Relaxed structures from a DFT study of interstitial H in amorphous In-Ga oxide (In:Ga = 1:5)

They can include metastable forms and reference structures, such as a clean host or a free molecule. Learned potentials proposed many of the starting structures, and made any amorphous part.

A periodic cell (Ga60HIn12O108, charge -1), relaxed in r2SCAN:
181
Lattice="12.9408 0 0 0 12.9408 0 0 0 12.9408" pbc="T T T"
O 9.59 12.311 0.036
In 12.203 8.259 0.228
Ga 6.22 5.398 0.272
O 6.045 8.657 0.283
Ga 10.016 1.186 0.461
O 5.766 1.974 0.465
O 2.966 2.292 0.464
Ga 7.874 8.39 0.53
Ga 5.121 10.332 0.463
O 8.227 1.623 0.563
O 7.588 4.259 0.812
O 8.438 10.093 0.788
O 6.377 11.77 0.87
O 0.158 3.331 1.046
Ga 5.266 0.29 1.087
O 1.091 8.552 1.056
O 11.669 0.593 1.208
O 0.016 6.151 1.158
O 1.406 11.972 1.283
O 10.464 2.785 1.411
Ga 9.39 4.264 1.435
O 10.535 8.286 1.414
O 11.816 10.85 1.371
Ga 1.947 3.468 1.455
O 2.865 5.09 1.57
Ga 1.943 6.861 1.554
Ga 7.048 2.589 1.81
O 8.058 7.103 1.802
In 2.247 10.105 1.831
O 5.61 5.99 1.96
Ga 12.097 2.204 2.179
O 10.43 5.547 2.231
In 9.97 10.21 2.199
Ga 12.743 12.369 2.239
O 4.444 10.471 2.265
O 4.356 0.316 2.674
Ga 4.353 4.825 2.72
O 3.1 8.075 2.667
O 0.579 1.124 2.827
Ga 9.73 7.266 2.847
O 6.837 1.037 2.91
O 5.473 3.324 2.911
Ga 12.22 5.907 2.932
O 8.427 3.299 3.038
Ga 6.809 6.841 3.206
O 1.828 3.34 3.289
O 1.195 6.519 3.419
O 9.682 11.944 3.41
Ga 4.447 8.977 3.549
O 9.236 8.963 3.721
Ga 4.988 11.791 3.725
Ga 7.98 12.744 3.661
O 6.184 8.476 3.75
O 1.327 9.761 3.762
O 11.403 7.313 3.875
O 6.832 11.344 3.915
Ga 5.095 1.717 4.026
O 11.282 2.261 4.002
O 12.397 11.8 4.033
Ga 1.715 1.634 4.198
O 8.537 6.33 4.211
Ga 9.495 2.375 4.322
O 12.614 4.69 4.333
O 3.477 5.199 4.306
Ga 1.827 8.049 4.335
Ga 1.617 4.847 4.383
In 7.274 4.197 4.6
O 6.076 5.831 4.695
O 4.145 10.443 4.703
O 3.423 2.011 4.889
In 7.63 9.668 4.858
Ga 0.998 11.19 4.921
O 1.975 12.76 4.937
Ga 10.793 11.538 5.001
O 8.655 0.887 5.061
O 5.061 0.084 5.185
Ga 12.198 3.186 5.341
O 3.484 8.095 5.268
O 6.171 2.642 5.392
Ga 11.793 8.206 5.401
O 9.096 3.694 5.536
O 0.885 2.43 5.759
In 4.366 6.275 5.773
O 11.644 10 5.831
Ga 8.869 6.84 5.928
O 0.556 7.607 5.899
O 9.105 10.911 5.932
Ga 3.412 0.398 5.991
O 1.655 4.951 6.341
O 7.611 8.105 6.366
Ga 3.717 9.878 6.402
O 1.735 10.376 6.387
O 10.788 12.819 6.479
O 10.406 7.734 6.64
Ga 8.843 12.643 6.629
Ga 6.751 1.757 6.838
O 7.011 12.857 6.84
O 5.764 9.963 6.935
O 11.366 3.316 6.966
Ga 2.051 3.116 7.153
Ga 0.689 6.263 7.222
O 9.072 5.632 7.339
O 3.796 11.797 7.277
Ga 9.512 3.752 7.379
O 2.884 1.352 7.541
Ga 5.663 11.768 7.474
In 10.418 9.732 7.637
O 8.056 2.681 7.847
O 4.53 6.461 7.77
O 3.729 3.631 7.929
O 3.172 8.888 7.884
Ga 7.001 8.932 7.9
Ga 1.475 9.608 8.016
O 12.04 6.072 8.337
H 1.04 12.875 8.34
Ga 10.976 12.857 8.343
O 5.745 1.849 8.382
Ga 10.231 6.589 8.448
O 8.402 10.015 8.42
O 12.782 9.038 8.565
O 9.086 12.812 8.553
O 0.977 3.311 8.711
Ga 2.471 12.367 8.701
Ga 12.06 3.139 8.764
Ga 4.58 4.913 8.823
O 1.6 6.795 8.755
O 11.251 11.165 8.944
Ga 4.011 1.9 9.008
Ga 3.363 7.397 9.007
O 11.872 1.251 9.177
O 10.331 3.748 9.175
O 6.393 4.703 9.217
O 6.202 11.678 9.219
Ga 6.949 2.892 9.431
O 6.636 7.85 9.382
O 10.372 8.273 9.383
O 1.795 10.768 9.476
Ga 8.027 11.581 9.481
O 3.836 0.107 9.782
In 12.831 7.38 9.869
O 9.069 5.994 9.963
Ga 7.224 6.155 10.007
O 3.833 5.872 10.177
In 12.795 10.546 10.255
O 3.305 2.816 10.521
O 3.664 8.459 10.519
Ga 1.447 3.129 10.599
O 8.201 2.829 10.818
O 12.386 3.388 10.804
Ga 5.229 12.256 10.833
O 5.763 2.277 10.887
Ga 9.986 3.255 10.923
Ga 9.656 9.209 10.851
Ga 12.247 1.134 11.038
O 8.52 10.637 11.002
In 5.623 8.488 11.161
O 0.717 8.743 11.299
O 1.096 1.39 11.381
O 7.089 12.838 11.376
O 5.541 10.556 11.533
O 12.356 12.231 11.486
Ga 9.877 6.31 11.595
O 11.729 6.678 11.571
O 10.589 1.662 11.675
O 6.588 6.457 11.726
O 11.208 9.792 11.742
O 1.6 4.614 11.758
Ga 3.235 5.48 11.883
Ga 7.197 1.676 11.96
O 8.959 7.871 11.975
Ga 2.469 8.672 11.955
Ga 4.402 2.685 12.139
O 10.144 4.623 12.327
O 4.695 4.509 12.547
In 12.496 4.732 12.534
O 4.202 12.891 12.473
Ga 7.881 11.559 12.628
Ga 11.197 11.475 12.689
O 2.8 7.019 12.758
In 2.189 0.392 12.868
O 3.264 10.001 12.919

A periodic cell (Ga60HIn12O108, charge -1), relaxed in HSE06:
181
Lattice="12.9408 0 0 0 12.9408 0 0 0 12.9408" pbc="T T T"
O 9.593 12.318 0.018
In 12.212 8.245 0.221
Ga 6.223 5.395 0.276
O 6.062 8.668 0.253
Ga 10.019 1.192 0.456
O 5.763 1.967 0.481
O 2.96 2.296 0.475
Ga 7.884 8.393 0.515
Ga 5.119 10.325 0.455
O 8.228 1.621 0.566
O 7.592 4.257 0.82
O 8.455 10.094 0.767
O 6.375 11.756 0.857
Ga 5.269 0.277 1.078
O 0.158 3.339 1.061
O 1.086 8.548 1.06
O 11.657 0.603 1.227
O 0.016 6.144 1.159
O 1.409 11.98 1.287
O 10.459 2.792 1.407
O 10.558 8.292 1.408
O 11.805 10.87 1.36
Ga 1.944 3.471 1.471
Ga 9.385 4.263 1.457
O 2.869 5.087 1.593
Ga 1.942 6.858 1.557
Ga 7.053 2.578 1.815
O 8.061 7.12 1.796
In 2.244 10.102 1.82
O 5.627 5.974 1.975
Ga 12.088 2.21 2.185
O 10.427 5.552 2.23
In 9.978 10.211 2.179
Ga 12.739 12.375 2.238
O 4.442 10.46 2.261
O 4.385 0.299 2.675
Ga 4.358 4.823 2.734
O 3.101 8.073 2.665
O 0.563 1.129 2.843
Ga 9.736 7.275 2.837
O 6.853 1.035 2.924
O 5.489 3.325 2.937
Ga 12.218 5.911 2.933
O 8.423 3.3 3.047
Ga 6.829 6.837 3.211
O 1.828 3.345 3.301
O 1.201 6.521 3.422
O 9.681 11.924 3.408
Ga 4.447 8.975 3.542
O 9.243 8.976 3.692
Ga 4.995 11.777 3.729
Ga 7.988 12.735 3.666
O 6.181 8.462 3.756
O 1.353 9.768 3.756
O 11.404 7.316 3.871
O 6.838 11.337 3.92
Ga 5.103 1.689 4.028
O 11.27 2.292 4.007
O 12.401 11.781 4.028
Ga 1.708 1.638 4.205
O 8.542 6.359 4.201
Ga 9.488 2.386 4.339
O 12.618 4.697 4.328
O 3.489 5.201 4.324
Ga 1.832 8.052 4.328
Ga 1.622 4.853 4.389
In 7.228 4.152 4.592
O 6.103 5.824 4.713
O 4.155 10.429 4.705
In 7.65 9.658 4.826
O 3.426 1.989 4.864
Ga 1.01 11.191 4.911
O 1.966 12.765 4.946
Ga 10.792 11.532 4.994
O 8.671 0.878 5.056
O 5.052 0.063 5.188
Ga 12.203 3.2 5.342
O 3.482 8.091 5.266
O 6.161 2.609 5.411
Ga 11.784 8.2 5.402
O 9.049 3.692 5.547
O 0.884 2.436 5.762
In 4.392 6.298 5.759
O 11.614 9.989 5.829
Ga 8.854 6.837 5.925
O 0.547 7.608 5.893
O 9.091 10.912 5.921
Ga 3.408 0.399 5.987
O 1.631 4.945 6.344
O 7.608 8.12 6.352
Ga 3.717 9.879 6.406
O 1.733 10.376 6.383
O 10.783 12.805 6.469
O 10.392 7.738 6.633
Ga 8.835 12.638 6.619
Ga 6.747 1.765 6.875
O 7.005 12.869 6.853
O 11.355 3.32 6.96
O 5.734 9.962 6.969
Ga 2.042 3.119 7.165
Ga 0.686 6.272 7.218
O 9.082 5.642 7.335
O 3.793 11.801 7.283
Ga 9.505 3.762 7.382
O 2.898 1.367 7.529
Ga 5.658 11.769 7.48
In 10.39 9.738 7.621
O 4.521 6.457 7.756
O 8.051 2.695 7.866
O 3.159 8.883 7.88
Ga 6.989 8.93 7.89
O 3.711 3.639 7.956
Ga 1.472 9.616 8.013
O 12.04 6.101 8.333
Ga 10.977 12.843 8.327
O 5.742 1.884 8.411
Ga 10.236 6.612 8.435
O 8.386 10.017 8.399
H 1.068 12.915 8.373
O 9.092 12.795 8.537
O 12.8 9.028 8.586
O 0.966 3.29 8.719
Ga 2.488 12.364 8.714
Ga 12.053 3.119 8.758
Ga 4.588 4.921 8.816
O 1.601 6.785 8.751
O 11.264 11.152 8.911
Ga 4.002 1.909 9.01
Ga 3.358 7.392 8.999
O 11.861 1.238 9.173
O 10.338 3.742 9.175
O 6.397 4.723 9.225
O 6.212 11.699 9.22
O 6.636 7.858 9.385
O 10.348 8.295 9.362
Ga 6.951 2.917 9.453
O 1.779 10.777 9.466
Ga 8.031 11.569 9.461
O 3.853 0.111 9.781
In 12.854 7.374 9.87
O 9.075 6.011 9.955
Ga 7.232 6.17 10.017
O 3.825 5.865 10.167
In 12.788 10.536 10.244
O 3.297 2.792 10.539
O 3.665 8.437 10.521
Ga 1.441 3.114 10.608
O 8.215 2.82 10.821
O 12.389 3.379 10.809
Ga 9.66 9.21 10.849
Ga 5.235 12.259 10.837
O 5.776 2.319 10.917
Ga 9.998 3.255 10.924
Ga 12.246 1.122 11.03
O 8.524 10.642 10.987
In 5.619 8.497 11.148
O 0.722 8.74 11.299
O 1.086 1.38 11.404
O 7.07 12.847 11.395
O 5.516 10.554 11.52
O 12.34 12.22 11.463
Ga 9.898 6.311 11.577
O 11.747 6.683 11.562
O 10.601 1.666 11.678
O 6.589 6.455 11.731
O 11.212 9.789 11.732
O 1.597 4.605 11.756
Ga 3.228 5.477 11.87
Ga 7.199 1.683 11.967
O 8.975 7.867 11.969
Ga 2.47 8.659 11.955
Ga 4.401 2.695 12.154
O 10.166 4.63 12.307
In 12.502 4.721 12.536
O 4.189 12.884 12.482
O 4.686 4.519 12.556
Ga 7.886 11.564 12.619
Ga 11.192 11.471 12.673
O 2.78 7.005 12.754
In 2.193 0.402 12.882
O 3.264 9.978 12.926

A periodic cell (Ga60HIn12O108, charge -1), relaxed in r2SCAN:
181
Lattice="12.9408 0 0 0 12.9408 0 0 0 12.9408" pbc="T T T"
O 3.268 10.028 0.028
In 2.343 0.014 0.118
O 9.616 12.349 0.082
In 12.248 8.231 0.182
Ga 10.066 1.23 0.348
Ga 6.206 5.426 0.264
O 6.04 8.667 0.334
O 8.315 1.802 0.378
O 5.808 2.003 0.434
O 2.983 2.225 0.461
Ga 7.863 8.39 0.505
Ga 5.135 10.449 0.467
O 8.6 10.03 0.693
O 7.599 4.321 0.796
O 1.178 8.508 0.962
O 6.577 11.683 0.97
O 0.229 3.37 1.147
O 0.054 6.152 1.129
O 11.709 0.603 1.172
Ga 5.548 0.294 1.275
O 10.521 2.825 1.298
O 11.893 10.88 1.348
Ga 9.411 4.274 1.368
Ga 2.018 3.318 1.544
O 10.67 8.255 1.467
O 2.832 5.023 1.613
Ga 1.985 6.815 1.563
Ga 7.136 2.592 1.71
O 8.089 7.118 1.785
In 2.265 10.024 1.916
O 1.574 11.941 1.879
O 5.63 5.975 1.974
Ga 12.074 2.215 2.161
O 10.456 5.535 2.174
In 10.061 10.167 2.169
O 4.484 10.551 2.297
Ga 12.76 12.392 2.297
O 7.012 0.91 2.583
Ga 4.353 4.825 2.704
O 3.142 8.082 2.715
O 4.435 0.463 2.783
Ga 9.762 7.244 2.842
Ga 12.249 5.883 2.88
O 0.475 1.184 2.956
O 5.438 3.305 2.991
O 8.412 3.281 2.979
Ga 6.85 6.853 3.188
O 2.111 3.191 3.384
O 1.23 6.494 3.414
O 9.698 11.868 3.403
Ga 4.489 9.06 3.531
Ga 8.004 12.665 3.542
O 9.268 8.952 3.7
O 6.192 8.47 3.765
O 1.209 9.631 3.779
Ga 4.95 11.879 3.824
O 11.159 2.251 3.946
O 11.405 7.198 3.925
O 6.789 11.383 4.015
O 12.713 4.534 4.128
O 12.379 11.785 4.067
Ga 4.809 1.856 4.216
O 8.564 6.329 4.169
Ga 1.623 1.577 4.341
Ga 9.396 2.341 4.31
Ga 1.69 4.803 4.326
O 3.53 5.241 4.306
Ga 1.831 8.005 4.399
In 7.162 4.14 4.497
O 6.143 5.869 4.71
O 4.127 10.476 4.728
In 7.647 9.651 4.827
Ga 1.015 11.154 4.831
O 8.533 0.85 4.993
Ga 10.783 11.475 4.998
O 1.982 12.75 4.986
O 4.929 0.216 5.249
Ga 12.132 3.162 5.224
O 3.467 8.144 5.34
O 3.233 2.104 5.395
O 6.077 2.659 5.427
Ga 11.802 8.154 5.414
O 8.956 3.675 5.488
In 4.443 6.377 5.719
O 0.703 2.326 5.836
O 11.61 9.941 5.847
Ga 8.843 6.8 5.902
O 0.554 7.532 5.919
O 9.082 10.855 5.932
Ga 3.323 0.283 6.213
O 1.65 4.872 6.264
O 1.735 10.366 6.306
O 7.606 8.082 6.353
Ga 3.709 9.893 6.444
O 10.709 12.814 6.396
O 10.387 7.684 6.638
Ga 8.768 12.601 6.554
Ga 6.702 1.678 6.792
O 11.245 3.378 6.812
O 6.945 12.786 6.805
Ga 2.092 3.058 7.02
O 5.714 9.898 6.986
Ga 0.712 6.173 7.217
Ga 9.424 3.759 7.313
O 9.052 5.615 7.332
O 3.827 11.752 7.319
In 10.313 9.684 7.6
Ga 5.648 11.699 7.555
O 4.457 6.48 7.726
O 2.657 1.166 7.836
O 8.029 2.631 7.8
Ga 6.962 8.866 7.902
O 3.661 3.534 8.034
O 3.094 9.004 7.993
Ga 1.416 9.775 7.969
O 5.71 1.817 8.341
O 12.051 6.068 8.331
Ga 10.886 12.8 8.253
Ga 10.245 6.588 8.424
O 8.338 9.979 8.411
Ga 12.017 3.047 8.48
O 9.022 12.797 8.485
O 0.876 3.453 8.551
O 12.847 9.035 8.634
Ga 4.538 4.935 8.749
O 1.646 6.685 8.734
O 11.171 11.122 8.873
O 11.844 1.223 8.954
Ga 3.337 7.453 9.013
O 6.36 4.713 9.13
O 1.39 11.246 9.146
Ga 2.326 12.768 9.126
Ga 4.087 1.937 9.214
O 10.41 3.703 9.152
Ga 6.898 2.91 9.333
O 6.216 11.694 9.273
O 6.58 7.815 9.388
O 10.35 8.273 9.373
Ga 8.035 11.548 9.461
O 9.057 5.954 9.93
In 12.932 7.325 9.87
O 3.928 0.153 9.981
Ga 7.203 6.139 9.986
O 3.911 5.917 10.149
O 1.226 1.003 10.264
In 12.674 10.529 10.253
Ga 1.442 3.349 10.361
O 3.203 2.885 10.612
O 3.601 8.473 10.572
O 8.091 2.906 10.74
Ga 12.241 1.159 10.825
O 5.631 2.284 10.83
Ga 9.885 3.236 10.858
Ga 9.673 9.2 10.875
O 12.655 3.045 11.027
O 8.592 10.673 10.986
Ga 5.316 12.23 10.956
H 1.621 0.757 11.152
In 5.567 8.44 11.219
O 0.743 8.771 11.276
O 12.262 12.306 11.387
O 7.127 12.856 11.406
O 10.533 1.631 11.502
O 1.508 4.884 11.491
Ga 9.913 6.291 11.536
O 11.763 6.651 11.542
O 5.627 10.503 11.545
O 6.583 6.457 11.713
Ga 3.237 5.511 11.817
O 11.22 9.817 11.767
Ga 7.144 1.707 11.89
O 8.994 7.836 11.971
Ga 2.447 8.66 12.078
Ga 4.359 2.708 12.22
O 10.191 4.585 12.232
O 4.671 4.537 12.553
In 12.546 4.671 12.557
Ga 7.959 11.543 12.637
Ga 11.238 11.555 12.708
O 4.467 12.627 12.746
O 2.928 7 12.817

A periodic cell (Ga60HIn12O108, charge -1), relaxed in HSE06:
181
Lattice="12.9408 0 0 0 12.9408 0 0 0 12.9408" pbc="T T T"
O 3.264 10.002 0.035
O 9.627 12.358 0.057
In 2.328 12.927 0.094
In 12.258 8.22 0.172
Ga 10.079 1.236 0.339
Ga 6.213 5.42 0.269
O 6.059 8.692 0.304
O 8.328 1.801 0.371
Ga 5.122 10.481 0.442
O 5.816 1.993 0.452
O 2.998 2.241 0.466
Ga 7.871 8.399 0.494
O 8.627 10.031 0.672
O 7.612 4.317 0.8
O 1.167 8.498 0.977
O 6.595 11.674 0.959
O 0.05 6.137 1.13
O 11.701 0.612 1.188
O 0.236 3.365 1.155
Ga 5.563 0.282 1.28
O 10.521 2.836 1.296
O 11.883 10.898 1.337
Ga 9.407 4.273 1.404
O 10.692 8.259 1.459
Ga 2.026 3.317 1.551
O 2.838 5.023 1.639
Ga 1.979 6.81 1.566
Ga 7.162 2.57 1.701
O 8.091 7.135 1.78
In 2.26 10.018 1.91
O 1.571 11.928 1.891
O 5.651 5.951 1.99
In 10.073 10.166 2.15
Ga 12.072 2.218 2.164
O 10.45 5.543 2.181
O 4.489 10.553 2.289
Ga 12.763 12.391 2.3
O 7.047 0.894 2.568
Ga 4.354 4.824 2.724
O 3.147 8.086 2.717
O 4.474 0.454 2.801
Ga 9.767 7.258 2.833
Ga 12.247 5.891 2.881
O 0.453 1.181 2.981
O 5.425 3.299 3.032
O 8.399 3.282 2.989
Ga 6.87 6.844 3.194
O 2.094 3.194 3.393
O 1.238 6.498 3.416
O 9.699 11.844 3.401
Ga 4.503 9.065 3.501
Ga 8.016 12.653 3.542
O 9.272 8.968 3.672
O 6.191 8.453 3.771
O 1.232 9.633 3.782
Ga 4.958 11.865 3.834
O 11.145 2.291 3.946
O 11.408 7.212 3.916
O 6.798 11.376 4.021
O 12.712 4.554 4.133
O 12.378 11.761 4.063
Ga 4.796 1.83 4.236
O 8.571 6.362 4.164
Ga 9.387 2.351 4.324
Ga 1.691 4.811 4.328
O 3.534 5.245 4.327
Ga 1.609 1.579 4.353
Ga 1.84 8.007 4.396
In 7.107 4.092 4.495
O 6.165 5.855 4.726
O 4.144 10.451 4.725
In 7.662 9.642 4.8
Ga 1.018 11.149 4.829
O 8.553 0.838 4.981
Ga 10.781 11.468 4.992
O 1.957 12.752 5.005
Ga 12.131 3.183 5.221
O 4.905 0.189 5.261
O 3.22 2.086 5.393
O 6.066 2.617 5.448
O 3.457 8.132 5.356
Ga 11.793 8.152 5.415
O 8.903 3.668 5.498
In 4.466 6.395 5.709
O 0.694 2.339 5.842
O 11.584 9.932 5.846
Ga 8.831 6.802 5.901
O 0.543 7.533 5.91
O 9.067 10.852 5.923
Ga 3.305 0.269 6.219
O 1.622 4.872 6.266
O 7.602 8.095 6.344
O 1.734 10.36 6.308
Ga 3.71 9.884 6.442
O 10.701 12.798 6.387
Ga 8.758 12.594 6.542
O 10.374 7.692 6.634
Ga 6.7 1.689 6.839
O 11.226 3.377 6.801
O 6.939 12.802 6.814
Ga 2.074 3.073 7.024
O 5.7 9.898 7.01
Ga 0.708 6.191 7.214
Ga 9.41 3.769 7.315
O 9.061 5.624 7.327
O 3.824 11.744 7.32
In 10.294 9.691 7.589
Ga 5.643 11.699 7.553
O 4.448 6.469 7.714
O 2.663 1.158 7.848
O 8.019 2.65 7.827
Ga 6.957 8.868 7.897
O 3.645 3.539 8.023
O 3.098 9.004 8
Ga 1.433 9.79 7.979
Ga 10.885 12.789 8.237
O 12.051 6.101 8.328
O 5.702 1.853 8.373
Ga 10.247 6.606 8.414
O 8.331 9.979 8.399
Ga 12.006 3.032 8.461
O 9.026 12.78 8.469
O 0.861 3.438 8.556
Ga 4.533 4.933 8.741
O 1.638 6.697 8.73
O 12.873 9.047 8.653
O 11.181 11.115 8.847
O 11.828 1.217 8.945
Ga 3.335 7.445 9.006
O 10.416 3.701 9.145
O 6.352 4.73 9.145
Ga 4.061 1.94 9.195
O 1.394 11.254 9.156
Ga 2.33 12.772 9.15
O 6.225 11.722 9.266
Ga 6.889 2.935 9.366
O 6.583 7.823 9.39
O 10.338 8.289 9.359
Ga 8.035 11.542 9.449
O 9.059 5.971 9.924
In -0.001 7.341 9.867
O 3.937 0.161 9.985
Ga 7.206 6.152 9.995
O 3.884 5.899 10.133
In 12.672 10.535 10.243
O 1.222 1.011 10.258
Ga 1.441 3.332 10.365
O 3.209 2.883 10.602
O 3.612 8.441 10.577
O 8.105 2.907 10.746
Ga 12.236 1.16 10.814
O 5.649 2.305 10.864
Ga 9.896 3.243 10.853
Ga 9.679 9.204 10.875
O 12.664 3.033 11.04
O 8.591 10.673 10.974
Ga 5.321 12.236 10.956
H 1.6 0.761 11.146
In 5.571 8.451 11.212
O 0.749 8.773 11.281
O 12.249 12.307 11.364
O 7.122 12.859 11.415
O 10.541 1.642 11.499
O 1.51 4.859 11.5
Ga 9.936 6.297 11.518
O 11.779 6.673 11.532
O 5.598 10.502 11.517
O 6.581 6.457 11.719
Ga 3.232 5.506 11.808
O 11.23 9.822 11.752
Ga 7.152 1.708 11.895
O 9.01 7.834 11.964
Ga 2.451 8.647 12.072
Ga 4.364 2.718 12.23
O 10.232 4.596 12.204
O 4.671 4.549 12.555
In 12.556 4.654 12.562
Ga 7.973 11.549 12.631
Ga 11.241 11.554 12.692
O 2.898 6.984 12.812
O 4.478 12.58 12.774

A periodic cell (Ga60HIn12O108, charge -1), relaxed in r2SCAN:
181
Lattice="12.9408 0 0 0 12.9408 0 0 0 12.9408" pbc="T T T"
O 3.278 9.997 0.037
O 9.609 12.286 0.106
Ga 6.17 5.295 0.184
In 12.229 8.203 0.174
O 6.057 8.588 0.238
Ga 10.052 1.177 0.408
O 2.922 2.154 0.379
In 2.666 12.922 0.413
O 8.295 1.683 0.485
O 5.857 2.094 0.462
Ga 7.878 8.318 0.472
Ga 5.169 10.264 0.47
O 8.513 9.991 0.733
O 7.605 4.287 0.815
O 6.478 11.653 0.802
O 0.188 3.317 1.028
O 1.152 8.482 0.986
Ga 5.613 0.326 1.099
O 0.004 6.125 1.087
O 11.688 0.561 1.183
Ga 9.43 4.278 1.268
O 10.476 2.784 1.363
Ga 1.985 3.315 1.427
O 10.619 8.219 1.446
O 11.845 10.83 1.4
O 2.817 5.005 1.541
Ga 1.935 6.768 1.529
Ga 7.098 2.59 1.784
O 8.056 7.088 1.8
O 1.475 11.83 1.757
O 5.579 5.929 1.876
In 2.27 9.957 1.941
Ga 12.086 2.204 2.143
O 4.142 0.007 2.153
O 10.407 5.513 2.195
In 10 10.123 2.179
O 4.522 10.325 2.267
Ga 12.729 12.356 2.308
O 6.837 0.854 2.594
Ga 4.309 4.82 2.682
O 3.09 8.006 2.743
O 0.527 1.149 2.845
Ga 9.717 7.214 2.844
Ga 12.199 5.871 2.862
O 8.356 3.24 3.043
O 5.328 3.266 2.959
Ga 6.753 6.809 3.12
O 2.033 3.218 3.278
O 1.155 6.473 3.372
O 9.64 11.844 3.378
Ga 7.917 12.642 3.531
Ga 4.436 8.972 3.616
Ga 4.852 11.854 3.572
O 9.206 8.903 3.719
O 6.153 8.407 3.786
O 1.244 9.661 3.848
O 11.202 2.185 3.949
O 11.359 7.195 3.921
O 6.706 11.34 3.929
O 12.641 4.515 4.099
O 12.377 11.813 4.089
O 8.521 6.251 4.209
Ga 1.616 1.613 4.262
Ga 9.432 2.29 4.265
Ga 1.615 4.783 4.287
O 3.45 5.257 4.264
Ga 4.828 2.14 4.358
Ga 1.803 7.97 4.379
In 7.375 4.279 4.614
O 6.028 5.79 4.591
O 4.077 10.509 4.669
O 4.816 0.338 4.834
In 7.568 9.647 4.825
O 8.532 0.826 4.917
Ga 1.009 11.19 4.895
O 1.993 12.786 4.902
Ga 10.747 11.501 4.963
O 3.219 2.228 5.302
Ga 12.093 3.163 5.256
O 3.461 8.146 5.34
Ga 11.795 8.181 5.384
O 6.147 2.826 5.503
O 9.092 3.583 5.533
O 0.705 2.346 5.743
In 4.385 6.311 5.725
O 11.573 9.967 5.805
Ga 8.887 6.84 5.895
O 0.539 7.546 5.869
O 9.024 10.875 5.908
Ga 3.323 0.352 6.119
O 1.598 4.894 6.222
O 7.613 8.067 6.345
Ga 3.687 9.973 6.4
O 1.743 10.526 6.433
O 10.68 12.832 6.37
Ga 8.742 12.633 6.507
O 10.402 7.722 6.64
O 6.903 12.889 6.656
Ga 6.717 1.783 6.854
O 11.327 3.405 6.89
O 5.81 9.92 6.878
Ga 2.052 3.063 6.981
Ga 0.71 6.201 7.186
O 3.974 11.854 7.176
O 9.076 5.617 7.291
Ga 9.484 3.747 7.37
Ga 5.762 11.701 7.446
O 2.661 1.301 7.636
In 10.302 9.736 7.562
O 4.47 6.535 7.725
O 8.02 2.672 7.861
O 3.702 3.654 7.857
Ga 6.988 8.873 7.881
O 3.203 9.159 8.034
Ga 1.591 10.081 8.191
Ga 10.865 12.862 8.23
O 12.063 6.113 8.302
O 5.666 1.797 8.354
Ga 10.253 6.587 8.402
O 8.358 9.98 8.425
O 8.981 12.818 8.433
Ga 12.058 3.151 8.637
O 0.944 3.448 8.565
O 0.041 9.194 8.622
O 1.635 6.772 8.684
Ga 4.525 4.96 8.758
Ga 3.903 1.931 8.87
O 11.12 11.173 8.861
H 3.699 12.385 8.949
O 11.763 1.273 9.003
Ga 3.322 7.503 8.972
O 10.352 3.784 9.127
O 6.348 4.709 9.138
O 6.249 11.711 9.2
Ga 6.886 2.904 9.417
O 6.593 7.818 9.363
O 10.455 8.294 9.357
O 1.452 11.372 9.546
Ga 8.073 11.582 9.491
In 12.894 7.44 9.789
O 3.819 12.896 9.785
O 9.064 6.025 9.894
Ga 7.207 6.124 9.968
O 3.857 5.931 10.139
In 12.593 10.539 10.26
O 3.336 2.748 10.445
Ga 1.47 3.123 10.387
O 3.575 8.489 10.555
O 1.088 1.293 10.667
O 5.824 2.22 10.843
O 8.204 2.929 10.769
O 12.366 3.31 10.772
Ga 9.688 9.167 10.844
Ga 2.088 12.623 10.819
Ga 12.203 1.17 10.861
Ga 10.008 3.245 10.86
Ga 5.439 12.264 10.867
O 8.563 10.592 10.976
In 5.558 8.442 11.134
O 0.703 8.746 11.311
O 7.305 12.824 11.307
O 12.251 12.29 11.431
Ga 9.926 6.28 11.509
O 11.77 6.643 11.484
O 5.544 10.521 11.511
O 10.554 1.626 11.593
O 1.609 4.571 11.6
O 6.583 6.405 11.689
Ga 3.249 5.417 11.812
O 11.195 9.801 11.785
Ga 7.276 1.702 11.899
O 9.005 7.816 11.952
Ga 4.402 2.471 12.102
Ga 2.426 8.637 12.061
O 4.621 0.231 12.306
O 10.159 4.611 12.281
O 4.664 4.392 12.467
In 12.568 4.688 12.457
Ga 7.978 11.488 12.603
O 2.832 6.94 12.751
Ga 11.248 11.53 12.754
